Relaxed structures: amorphous Ni64Ir18P18

A learned potential made each cell by melting and quenching, and DFT then relaxed it at 0 K.

A cell of the glass, with its volume free (18 Ir, 64 Ni and 18 P atoms), relaxed in r2SCAN:
100
Lattice="10.4958 0 0 0 10.4958 0 0 0 10.4958" pbc="T T T"
P 5.854 6.378 0.118
Ir 8.058 6.011 0.255
Ni 10.303 9.52 0.271
P 4.268 2.578 0.375
Ni 2.016 3.614 0.48
Ir 4.137 4.93 0.526
Ni 7.874 8.721 0.623
P 6.482 10.379 0.579
Ni 10.485 4.745 0.687
Ni 8.122 3.561 0.883
Ni 10.204 7.2 0.904
Ni 3.811 9.641 1.273
P 9.647 0.642 1.635
Ir 1.997 6.054 1.603
Ni 1.593 8.512 1.745
Ir 1.455 0.626 1.761
Ni 5.154 1.128 1.82
Ni 5.854 3.546 1.781
Ni 4.617 7.213 1.825
Ni 7.607 1.405 1.856
P 8.285 7.203 2.24
Ni 3.049 2.512 2.258
Ni 9.922 2.735 2.28
Ni 6.641 5.731 2.616
Ni 6.487 9.305 2.598
Ir 9.269 5.192 2.804
Ir 9.364 9.121 2.898
Ni 1.233 4.195 3.003
Ir 4.056 5.041 3.107
Ni 0.37 7.088 3.319
P 4.475 8.825 3.348
Ir 3.506 0.379 3.548
Ir 7.624 3.296 3.586
Ni 2.818 7.381 3.559
Ni 9.043 1.082 3.81
Ni 4.886 2.721 3.876
Ni 6.49 0.965 4.009
Ni 1.334 1.839 4.046
Ir 1.227 9.481 4.057
P 2.859 3.495 4.303
Ni 7.611 7.539 4.339
Ni 5.111 6.959 4.385
Ni 9.98 3.271 4.539
P 7.788 9.801 4.515
Ni 5.998 4.773 4.803
Ni 0.346 5.41 4.937
Ni 5.803 9.2 5.057
Ni 8.426 5.222 5.188
Ni 2.899 5.654 5.343
P 1.53 7.39 5.356
Ni 3.458 8.984 5.464
Ni 9.667 9.964 5.498
P 2.298 0.531 5.578
P 6.323 2.616 5.617
Ni 4.594 0.97 5.738
Ni 9.885 7.528 5.707
Ni 8.408 2.155 5.919
Ni 1.633 3.575 6.056
P 6.947 6.516 6.192
Ni 0.414 1.449 6.329
Ir 4.181 3.52 6.302
Ni 6.926 0.423 6.385
Ni 4.965 5.97 6.663
Ni 7.762 8.53 6.7
Ni 1.357 9.284 6.66
Ir 9.828 3.902 6.893
Ni 6.998 4.285 7.063
Ni 0.85 5.925 7.198
Ni 2.834 7.309 7.204
Ni 5.266 8.313 7.317
Ni 2.88 1.441 7.475
Ni 8.867 6.109 7.463
P 9.894 8.914 7.468
P 2.941 5.034 7.565
P 4.928 10.47 7.572
Ni 8.976 0.325 7.65
Ni 5.619 2.083 7.821
P 10.04 2.084 8.269
Ni 7.89 2.36 8.402
Ni 1.431 3.288 8.458
Ni 6.766 6.816 8.477
Ir 3.148 9.4 8.509
Ni 0.753 0.183 8.652
Ir 6.886 10.051 8.722
Ni 3.884 3.396 8.879
Ni 4.328 6.348 8.897
Ni 0.892 8.077 8.89
Ni 8.871 8.056 9.088
Ni 9.041 4.255 9.224
P 10.114 6.223 9.329
Ir 6.393 4.323 9.493
Ir 1.836 5.634 9.506
Ni 4.67 0.591 9.753
Ni 2.471 1.466 10.003
Ir 5.329 8.485 10.085
Ni 8.567 0.621 10.185
Ni 6.437 2.029 10.32
Ir 0.041 2.246 10.436
Ni 2.929 7.69 10.423
P 1.952 9.761 10.415

A cell of the glass, with its volume free (18 Ir, 64 Ni and 18 P atoms), relaxed in r2SCAN:
100
Lattice="10.5137 0 0 0 10.5137 0 0 0 10.5137" pbc="T T T"
P 6.443 0.842 0.056
Ni 0.466 7.477 0.057
Ni 4.38 10.482 0.15
Ni 9.697 2.745 0.245
Ni 7.291 2.912 0.156
P 1.324 2.684 0.273
Ir 3.995 8.032 0.428
P 2.329 6.205 0.466
Ir 3.163 4.123 0.678
Ni 0.567 4.807 0.723
P 8.883 9.624 0.658
P 6.025 6.995 0.815
Ni 5.901 4.72 0.91
Ir 8.494 4.932 1.032
Ni 8.313 7.556 1.03
Ni 2.041 9.684 0.986
Ni 0.41 0.994 1.477
Ni 2.972 1.506 1.481
Ir 8.302 1.181 1.641
Ni 10.304 8.751 2.047
Ni 5.664 0.794 2.137
Ni 4.322 6.121 2.227
P 3.856 9.912 2.247
Ni 4.712 2.997 2.281
Ir 2.052 7.51 2.291
Ni 1.433 3.153 2.427
Ni 5.606 8.578 2.391
Ni 9.562 3.217 2.589
Ni 6.873 6.293 2.737
Ni 7.127 3.445 2.783
Ni 8.089 9.547 2.979
Ir 0.407 5.514 3.147
P 8.717 5.079 3.369
Ni 3.152 4.413 3.5
P 5.39 4.634 3.526
Ir 1.471 10.018 3.47
Ni 9.884 1.049 3.734
Ni 3.654 1.089 3.692
Ni 8.899 7.344 3.746
P 7.465 1.297 3.795
P 1.583 1.713 4.037
P 3.059 6.631 4.116
P 6.816 8.227 4.15
Ni 3.68 8.898 4.247
P 9.903 9.302 4.239
Ni 6.02 10.257 4.322
Ir 5.551 2.395 4.624
Ni 0.434 3.502 4.589
Ni 5.259 6.757 4.594
Ni 0.924 7.564 4.593
Ni 8.563 2.87 4.929
Ni 7.139 4.994 4.889
Ni 1.903 5.247 5.3
Ni 9.652 5.603 5.421
Ni 8.498 0.147 5.487
Ni 2.676 2.817 5.602
Ni 4.558 4.555 5.6
Ni 4.128 0.43 5.845
Ni 7.509 7.173 5.845
Ir 0.357 1.465 6.069
Ir 1.592 9.555 6.137
Ir 3.449 7.119 6.35
Ir 9.68 8.255 6.29
Ni 5.675 8.839 6.257
Ni 6.403 1.005 6.431
Ni 6.723 3.494 6.718
P 8.759 4.158 6.799
Ni 0.925 6.568 6.943
Ir 0.548 3.906 7.03
P 3.608 9.315 7.092
Ni 8.597 1.898 7.295
Ir 4.493 2.544 7.262
Ir 5.806 6 7.275
Ni 2.408 1.037 7.461
Ni 3.054 4.927 7.507
Ni 9.898 10.318 7.601
Ni 8.808 6.215 7.68
Ni 7.518 9.935 7.699
P 7.012 7.879 7.909
Ni 4.843 0.186 8.277
Ni 0.702 8.512 8.256
Ni 4.813 8.112 8.474
Ni 6.604 1.826 8.624
Ir 0.162 1.798 8.737
Ni 2.243 3.144 8.781
Ir 2.48 7.016 8.875
Ni 8.908 4.064 8.964
Ni 6.368 4.23 8.96
Ni 0.626 5.39 8.954
P 4.257 3.91 9.078
Ni 8.962 8.331 9.075
Ni 2.733 9.44 9.081
Ni 8.537 0.649 9.578
Ni 7.172 6.388 9.584
Ni 4.64 5.91 9.662
Ni 2.309 1.013 9.841
P 9.373 6.2 9.867
Ni 0.192 10.032 10.007
Ir 6.598 9.094 10.116
Ni 4.838 2.308 10.418

A cell of the glass, with its volume free (18 Ir, 64 Ni and 18 P atoms), relaxed in r2SCAN:
100
Lattice="10.5127 0 0 0 10.5127 0 0 0 10.5127" pbc="T T T"
Ni 1.135 4.928 0.25
P 1.352 0.438 0.499
Ni 2.853 9.17 0.505
Ir 7.53 7.598 0.595
Ir 8.69 10.105 0.618
Ni 9.962 6.646 0.709
P 6.412 9.641 0.721
Ni 3.582 3.528 0.771
Ni 0.446 8.965 1.006
Ir 9.544 3.785 1.247
P 5.027 2.016 1.262
Ni 5.019 8.055 1.324
Ni 1.204 2.514 1.413
Ni 3.91 5.861 1.43
Ir 6.291 3.903 1.498
Ni 1.778 6.981 1.545
Ni 7.018 1.134 1.754
Ni 4.64 10.43 1.794
P 6.068 6.177 1.931
P 2.177 4.577 2.076
Ni 9.495 1.516 2.222
Ir 8.278 5.736 2.356
Ni 1.995 10.439 2.49
Ni 3.252 1.94 2.647
Ir 9.256 8.13 2.741
Ni 0.226 5.52 2.917
Ni 3.279 8.435 2.941
P 8.422 10.235 2.969
P 1.048 8.322 3.115
Ni 4.253 4.117 3.209
Ni 8.066 3.264 3.322
Ni 5.504 1.864 3.453
Ni 4.861 6.659 3.607
Ni 6.314 10.029 3.63
Ni 2.552 5.928 3.692
Ni 10.46 10.323 3.766
Ir 1.514 3.422 3.92
Ni 6.576 5.075 4.037
Ni 3.931 0.11 4.214
Ni 7.147 7.761 4.183
Ni 7.705 1.17 4.437
P 9.754 4.149 4.37
P 4.944 8.646 4.432
P 1.734 1.142 4.474
Ni 8.999 6.261 4.705
Ni 10.021 1.989 4.787
P 5.92 3.276 4.928
Ni 1.904 9.424 4.853
Ir 0.793 7.118 5.134
Ni 3.709 2.696 5.198
Ni 3.255 7.45 5.312
Ni 9.385 8.781 5.266
Ni 4.53 5.067 5.515
Ni 5.437 1.14 5.864
Ni 8.033 3.117 5.866
Ni 2.024 4.97 5.887
Ir 5.641 7.202 6.183
P 8.718 0.859 6.324
Ni 1.41 2.574 6.32
Ni 7.34 5.407 6.29
Ir 7.089 9.746 6.305
Ni 2.866 0.673 6.376
P 8.041 7.536 6.363
Ni 4.303 9.349 6.445
Ni 9.916 4.692 6.465
Ir 0.362 0.08 6.578
Ni 5.82 3.296 7.005
Ni 1.983 8.63 7.12
Ni 3.541 3.842 7.344
P 1.058 6.258 7.371
Ni 3.331 6.584 7.425
Ni 10.132 7.948 7.375
Ni 9.707 2.306 7.628
Ni 7.16 1.466 7.931
Ni 5.456 5.398 7.935
Ni 4.381 1.646 8.04
P 5.52 10.308 7.995
Ir 7.829 4.037 8.271
Ir 1.129 4.054 8.312
Ni 9.044 10.401 8.354
Ni 1.711 1.464 8.461
Ir 7.487 6.847 8.479
Ni 5.062 7.959 8.528
Ni 3.416 9.92 8.67
Ni 9.798 5.848 8.81
Ni 7.053 9.282 9.137
Ir 0.838 9.749 9.075
P 3.062 2.925 9.246
Ni 5.489 3.418 9.542
P 9.727 3.73 9.519
Ir 3.337 5.237 9.466
Ir 1.459 7.263 9.45
Ni 9.391 8.268 9.57
Ni 5.792 0.826 10.017
Ir 10.086 1.515 10.073
P 3.728 7.445 10.135
Ni 5.64 6.065 10.216
Ni 7.691 2.462 10.299
Ni 7.938 5.172 10.431
Ni 3.319 1.149 10.51

A cell of the glass, with its volume free (18 Ir, 64 Ni and 18 P atoms), relaxed in r2SCAN:
100
Lattice="10.5023 0 0 0 10.5023 0 0 0 10.5023" pbc="T T T"
Ni 0.896 1.571 0.233
Ni 3.283 2.323 0.231
P 3.061 5.543 0.212
Ni 8.841 7.325 0.151
P 6.766 7.969 0.222
Ni 2.162 10.013 0.177
Ni 6.449 10.176 0.485
Ir 4.948 4.248 0.582
Ni 9.88 10.132 0.646
Ni 4.42 8.767 0.663
P 4.268 0.498 0.769
Ni 0.131 5.809 0.88
Ir 2.174 7.526 0.901
Ni 9.873 3.247 1.006
Ni 7.359 3.22 1.232
Ni 6.924 5.949 1.325
P 10.477 8.165 1.379
P 8.866 1.349 1.526
Ni 4.475 6.633 1.917
Ni 1.607 2.994 2
P 8.745 4.896 1.953
Ni 5.004 2.227 2.241
Ni 2.794 0.958 2.308
Ni 2.505 5.124 2.287
Ir 6.766 8.418 2.446
Ni 7.106 0.82 2.469
Ni 0.179 1.105 2.592
Ni 9.139 7.055 2.625
Ni 4.967 10.136 2.607
Ir 1.359 9.41 2.738
P 3.502 8.469 2.787
P 4.55 4.585 2.889
Ni 8.971 9.688 2.991
Ni 0.13 4.677 3.082
Ni 1.122 6.828 3.242
Ni 8.862 2.784 3.27
Ni 6.468 3.81 3.537
Ni 6.044 6.24 3.659
P 0.726 2.765 3.973
Ir 3.137 2.971 4.001
P 6.135 1.798 4.167
Ni 3.501 6.786 4.214
Ir 8.4 5.281 4.267
Ni 5.118 8.589 4.467
Ir 1.655 0.796 4.622
Ni 10.49 8.369 4.641
Ir 7.941 7.792 4.715
Ir 4.273 0.609 4.773
Ir 6.937 10.261 4.789
Ni 1.789 4.95 4.943
Ni 2.602 9.001 5.001
Ni 9.52 1.158 5.12
Ni 4.463 4.788 5.104
P 1.662 7.091 5.401
Ni 7.616 2.789 5.511
Ir 10.048 3.784 5.592
P 9.037 9.628 5.575
P 6.61 4.76 5.707
Ni 5.591 6.77 5.943
Ni 5.258 2.745 6.005
Ni 10.234 6.251 5.962
Ni 0.591 9.964 6.442
Ir 2.85 3.349 6.616
Ni 7.933 6.324 6.677
Ni 0.75 1.908 6.791
Ni 4.228 8.825 6.778
Ni 6.832 8.641 6.855
Ni 5.547 0.374 6.992
Ir 2.923 0.649 6.952
Ir 3.1 6.085 6.972
P 9.063 2.295 7.126
Ni 8.196 0.309 7.252
Ni 1.212 7.808 7.431
Ni 9.279 8.439 7.395
Ni 0.933 4.637 7.56
Ni 8.298 4.3 7.841
Ir 5.645 4.788 7.826
P 4.944 7.096 7.93
Ni 6.885 2.325 7.956
Ni 4.438 2.362 8.247
P 1.866 9.759 8.445
Ir 9.75 6.291 8.507
Ni 2.047 2.23 8.741
Ir 10.358 0.328 8.753
P 6.605 0.323 8.861
Ni 3.353 4.366 8.898
Ni 7.246 6.789 8.889
Ir 10.167 2.994 9.003
Ni 3.173 8.109 9.017
Ni 5.69 8.819 8.997
Ni 4.058 0.104 9.155
Ni 1.611 6.18 9.206
Ni 8.206 9.351 9.36
P 6.759 3.835 9.62
Ni 0.324 8.388 9.623
Ni 8.267 1.429 9.977
Ni 5.043 6.585 10.021
Ni 5.757 1.893 10.231
Ni 8.584 4.851 10.179
Ni 1.462 4.032 10.393

A cell of the glass, with its volume free (18 Ir, 64 Ni and 18 P atoms), relaxed in r2SCAN:
100
Lattice="10.502 0 0 0 10.502 0 0 0 10.502" pbc="T T T"
Ni 8.806 7.125 0.137
Ni 6.553 8.054 0.055
Ni 5.974 1.594 0.152
Ni 6.713 5.645 0.258
P 4.449 6.14 0.274
Ni 4.14 8.549 0.3
Ni 2.724 4.614 0.44
Ni 7.958 9.934 0.504
Ni 10.178 0.585 0.613
P 9.492 2.617 0.915
Ir 0.57 6.186 1.039
Ni 8.816 4.717 1.258
Ni 10.229 8.762 1.365
Ir 3.906 2.184 1.502
Ni 2.688 10.419 1.576
Ni 7.808 1.433 1.749
Ni 6.491 3.532 1.701
Ni 5.681 10.172 1.714
Ni 2.154 7.955 1.832
Ni 5.368 7.239 2.007
Ir 7.651 8.232 2.307
Ni 0.34 3.768 2.405
P 9.175 6.551 2.408
P 2.473 3.665 2.548
Ir 4.398 4.996 2.475
P 0.6 10.405 2.46
P 4.031 8.949 2.552
Ni 7.176 5.692 2.81
Ni 9.878 1.617 2.897
Ni 1.847 1.638 3.118
Ni 1.975 5.71 3.152
Ni 6.042 1.759 3.264
P 7.256 10.315 3.34
Ni 4.122 0.409 3.556
Ni 9.357 9.611 3.596
Ir 0.349 7.462 3.654
Ir 8.211 3.391 3.77
P 5.996 4.047 3.778
Ni 3.654 7.326 3.871
Ir 2.038 9.496 4.005
Ni 4.02 2.874 4.08
Ni 9.902 5.148 4.104
Ni 5.78 8.654 4.057
Ni 8.359 7.03 4.576
Ir 1.503 3.637 4.799
Ni 5.824 6.134 4.763
Ni 0.253 0.597 4.949
Ni 8.335 1.053 4.87
Ni 3.554 5.202 4.914
Ni 6.036 0.29 5.227
P 9.94 2.705 5.162
Ni 2.584 1.223 5.336
Ni 1.996 7.583 5.576
Ni 7.822 9.124 5.644
Ni 10.261 8.756 5.701
Ni 3.868 9.493 5.735
Ir 6.156 2.978 5.809
Ni 8.203 4.922 5.966
P 4.442 1.401 6.21
Ir 10.301 6.383 6.151
P 5.752 8.566 6.319
P 5.013 5.016 6.541
Ni 3.523 3.332 6.597
Ni 4.151 7.062 6.576
Ni 7.125 6.985 6.736
Ni 1.637 9.904 6.707
Ir 1.998 5.369 6.768
P 7.391 1.018 6.852
Ni 0.857 1.909 6.866
Ni 10.255 4.028 6.987
Ir 9.419 0.018 7.162
Ni 8.117 2.947 7.547
Ir 5.416 10.402 7.734
Ni 1.301 7.778 7.803
Ni 3.024 1.154 7.944
Ni 9.337 7.489 8.04
Ir 6.55 4.83 8.171
Ni 3.447 8.874 8.21
Ni 5.372 2.482 8.347
Ni 7.456 8.954 8.344
P 0.844 0.356 8.53
Ni 3.863 5.013 8.463
Ir 1.84 3.492 8.597
Ni 0.703 5.704 8.851
P 7.452 6.796 8.941
Ni 5.162 7.061 8.852
Ni 7.669 0.876 9.02
Ir 10.011 2.187 9.046
Ni 8.95 5.06 9.04
Ni 9.674 9.459 9.435
P 3.633 2.57 9.674
Ni 2.696 6.893 9.759
P 0.31 7.62 9.789
P 6.016 10.013 9.95
Ni 3.991 0.328 10.007
Ir 7.676 3.189 10.041
Ir 1.743 9.366 10.008
Ni 1.782 1.532 10.281
Ni 5.117 3.983 10.315
Ni 0.375 3.987 10.495

A cell of the glass, with its volume free (18 Ir, 64 Ni and 18 P atoms), relaxed in r2SCAN:
100
Lattice="10.5053 0 0 0 10.5053 0 0 0 10.5053" pbc="T T T"
Ni 0.918 0.475 0.109
Ir 9.522 2.631 0.177
Ni 10.313 6.746 0.187
Ni 8.937 10.499 0.194
P 5.584 3.983 0.345
Ni 3.065 6.6 0.43
P 0.071 8.98 0.453
P 3.063 1.267 0.591
Ni 4.398 10.099 0.738
P 8.048 6.488 0.804
Ir 1.549 2.921 0.908
Ir 5.577 6.095 1.126
Ni 7.501 3.717 1.316
Ni 6.881 8.402 1.348
Ir 5.155 1.998 1.39
P 6.556 0.133 1.481
Ni 3.643 4.274 1.52
Ni 1.373 5.466 1.663
P 3.906 8.158 1.686
Ni 1.541 8.031 1.822
Ni 8.117 1.497 2.007
Ni 9.486 5.12 1.962
Ni 9.345 8.212 2.197
Ni 10.214 0.172 2.325
Ir 2.329 0.063 2.437
Ni 10.158 2.797 2.554
Ir 5.69 4.201 3.072
Ni 3.899 6.206 3.055
Ir 7.485 6.412 3.088
P 0.232 6.704 3.05
Ni 4.908 10.499 3.133
Ni 5.538 8.115 3.251
P 1.505 1.985 3.356
Ni 3.75 2.328 3.448
Ni 7.385 9.818 3.362
Ni 1.938 4.08 3.501
Ni 3.228 8.563 3.674
Ni 6.387 1.806 3.774
Ir 8.202 3.707 3.784
Ni 0.864 8.699 4.017
P 9.461 9.638 4.078
Ni 8.845 1.199 4.286
Ni 1.968 6.532 4.434
Ni 10.281 5.233 4.51
P 5.661 5.955 4.622
Ni 0.75 0.494 4.72
Ni 9.335 7.55 4.774
Ni 3.153 0.057 4.874
Ni 0.02 2.862 4.893
Ni 3.908 4.436 4.932
Ni 6.973 7.806 5.283
Ni 5.812 9.973 5.294
Ni 7.973 5.646 5.412
Ni 6.261 3.841 5.544
P 1.691 4.749 5.649
Ir 4.515 7.732 5.579
Ir 4.682 1.78 5.682
Ni 2.266 2.611 5.67
Ni 8.244 9.783 5.863
Ni 2.256 8.498 5.978
P 8.612 3.488 6.05
Ir 7.247 1.634 6.175
Ni 0.017 9.245 6.474
Ni 0.554 6.727 6.569
Ni 3.128 5.976 6.686
Ir 9.927 1.234 6.79
Ni 1.851 0.494 6.906
Ni 5.842 5.896 6.894
Ir 0.043 4.132 7.137
Ni 4.243 10.1 7.079
Ni 4.549 3.803 7.208
Ir 8.554 7.524 7.309
P 6.515 10.403 7.467
P 3.268 2.007 7.621
Ni 8.228 5.062 7.626
Ni 6.044 8.315 7.574
Ni 2.396 4.099 8.019
Ni 3.6 7.907 7.986
P 1.88 9.179 7.978
Ni 5.428 1.635 8.212
Ni 8.699 9.92 8.219
Ni 8.442 2.708 8.283
P 10.054 6.095 8.468
Ni 1.205 2.166 8.789
Ir 6.348 3.949 8.785
Ni 1.781 6.424 8.826
Ni 0.053 8.304 8.763
Ni 4.302 5.651 8.96
Ni 3.084 0.377 9.114
P 9.843 1.092 9.051
Ir 6.815 6.526 9.174
Ni 3.822 2.933 9.733
Ni 0.429 4.494 9.704
Ir 6.59 9.971 9.726
Ni 8.587 4.834 9.989
Ir 4.881 8.026 10.002
Ni 8.473 8.247 10.033
P 2.504 4.709 10.136
Ni 2.171 8.753 10.068
Ni 7.091 1.915 10.177
